Relaxed surfaces of TiHfAs (I4/mmm)

Miller indices refer to the conventional cell with roughly a = 3.8 Å, c = 14.6 Å. A slab's termination, or an adsorbate's site, needn't be the most stable one. Unless it was free, the lattice is the bulk crystal's, which may come from another functional.

A (112) slab (8 As, 8 Hf and 8 Ti atoms), relaxed in r2SCAN:
24
Lattice="5.2978 0 0 0 7.8326 0 0 0 23.6711" pbc="T T F"
As 0 1.948 7.442
Hf 2.649 2.456 7.97
Ti 1.278 7.481 8.101
Ti 4.019 7.481 8.101
Hf 0 4.486 8.549
As 2.649 5.146 8.464
As 2.649 0.883 10.049
Hf 0 1.616 10.232
Ti 1.33 6.471 10.584
Ti 3.968 6.471 10.584
Hf 2.649 3.568 10.918
As 0 4.235 11.211
As 0 0.015 12.46
Hf 2.649 0.681 12.753
Ti 1.33 5.611 13.087
Ti 3.968 5.611 13.087
Hf 0 2.633 13.439
As 2.649 3.366 13.622
Hf 0 7.596 15.122
As 2.649 6.935 15.207
Ti 1.278 4.6 15.57
Ti 4.019 4.6 15.57
Hf 2.649 1.793 15.701
As 0 2.301 16.229

A (112) slab with F added as an adsorbate (16 As, 1 F, 16 Hf and 16 Ti atoms), relaxed in r2SCAN with the first 24 atoms held:
49
Lattice="5.2978 7.8326 0 -5.2978 7.8326 0 0 0 23.6711" pbc="T T F"
As 0 1.948 6.192
As 0 9.78 6.192
Hf -2.649 10.289 6.72
Hf 2.649 10.289 6.72
Ti -4.019 7.481 6.851
Ti -1.278 7.481 6.851
Ti 1.278 7.481 6.851
Ti 4.019 7.481 6.851
As -2.649 5.146 7.214
As 2.649 5.146 7.214
Hf 0 4.486 7.299
Hf 0 12.319 7.299
As -2.649 8.716 8.799
As 2.649 8.716 8.799
Hf 0 1.616 8.982
Hf 0 9.449 8.982
Ti -3.968 6.471 9.334
Ti -1.33 6.471 9.334
Ti 1.33 6.471 9.334
Ti 3.968 6.471 9.334
Hf -2.649 11.4 9.668
Hf 2.649 11.4 9.668
As 0 4.235 9.961
As 0 12.067 9.961
As 0 0.01 11.224
As 0 7.846 11.205
Hf -2.658 8.507 11.501
Hf 2.657 8.506 11.501
Ti -1.329 5.604 11.837
Ti 1.329 5.604 11.837
Ti -1.333 13.436 11.846
Ti 1.332 13.436 11.846
Hf 0 2.643 12.187
Hf 0 10.463 12.184
As -2.652 11.186 12.374
As 2.652 11.186 12.374
As -2.612 6.934 13.925
As 2.612 6.934 13.925
Hf 0 7.616 13.861
Hf 0 15.377 13.902
Ti -1.269 4.579 14.325
Ti 1.267 4.579 14.325
Ti -1.315 12.425 14.31
Ti 1.314 12.425 14.312
Hf -2.658 9.617 14.455
Hf 2.657 9.617 14.455
As 0 2.264 14.977
As 0 10.132 14.963
F -0.002 13.655 15.412

A (112) slab with F added as an adsorbate (16 As, 1 F, 16 Hf and 16 Ti atoms), relaxed in r2SCAN with the first 24 atoms held:
49
Lattice="5.2978 7.8326 0 -5.2978 7.8326 0 0 0 23.6711" pbc="T T F"
As 0 1.948 6.192
As 0 9.78 6.192
Hf -2.649 10.289 6.72
Hf 2.649 10.289 6.72
Ti -4.019 7.481 6.851
Ti -1.278 7.481 6.851
Ti 1.278 7.481 6.851
Ti 4.019 7.481 6.851
As -2.649 5.146 7.214
As 2.649 5.146 7.214
Hf 0 4.486 7.299
Hf 0 12.319 7.299
As -2.649 8.716 8.799
As 2.649 8.716 8.799
Hf 0 1.616 8.982
Hf 0 9.449 8.982
Ti -3.968 6.471 9.334
Ti -1.33 6.471 9.334
Ti 1.33 6.471 9.334
Ti 3.968 6.471 9.334
Hf -2.649 11.4 9.668
Hf 2.649 11.4 9.668
As 0 4.235 9.961
As 0 12.067 9.961
As 0.004 0.019 11.209
As -0.004 7.851 11.209
Hf -2.649 8.516 11.512
Hf 2.649 8.505 11.5
Ti -1.327 5.607 11.847
Ti 1.328 5.609 11.834
Ti -1.328 13.442 11.834
Ti 1.327 13.44 11.847
Hf 0.002 2.637 12.189
Hf -0.002 10.469 12.189
As -2.649 11.196 12.373
As 2.649 11.19 12.372
As 2.649 6.929 13.928
Hf -0.012 7.595 13.868
Hf 0.012 15.427 13.869
As -2.649 6.931 13.997
Ti -1.294 4.588 14.336
Ti 1.289 4.605 14.326
Ti -1.289 12.437 14.326
Ti 1.294 12.42 14.336
Hf 2.649 9.597 14.443
Hf -2.649 9.641 14.488
As -0.053 2.287 14.972
As 0.053 10.12 14.972
F -2.649 11.615 15.686
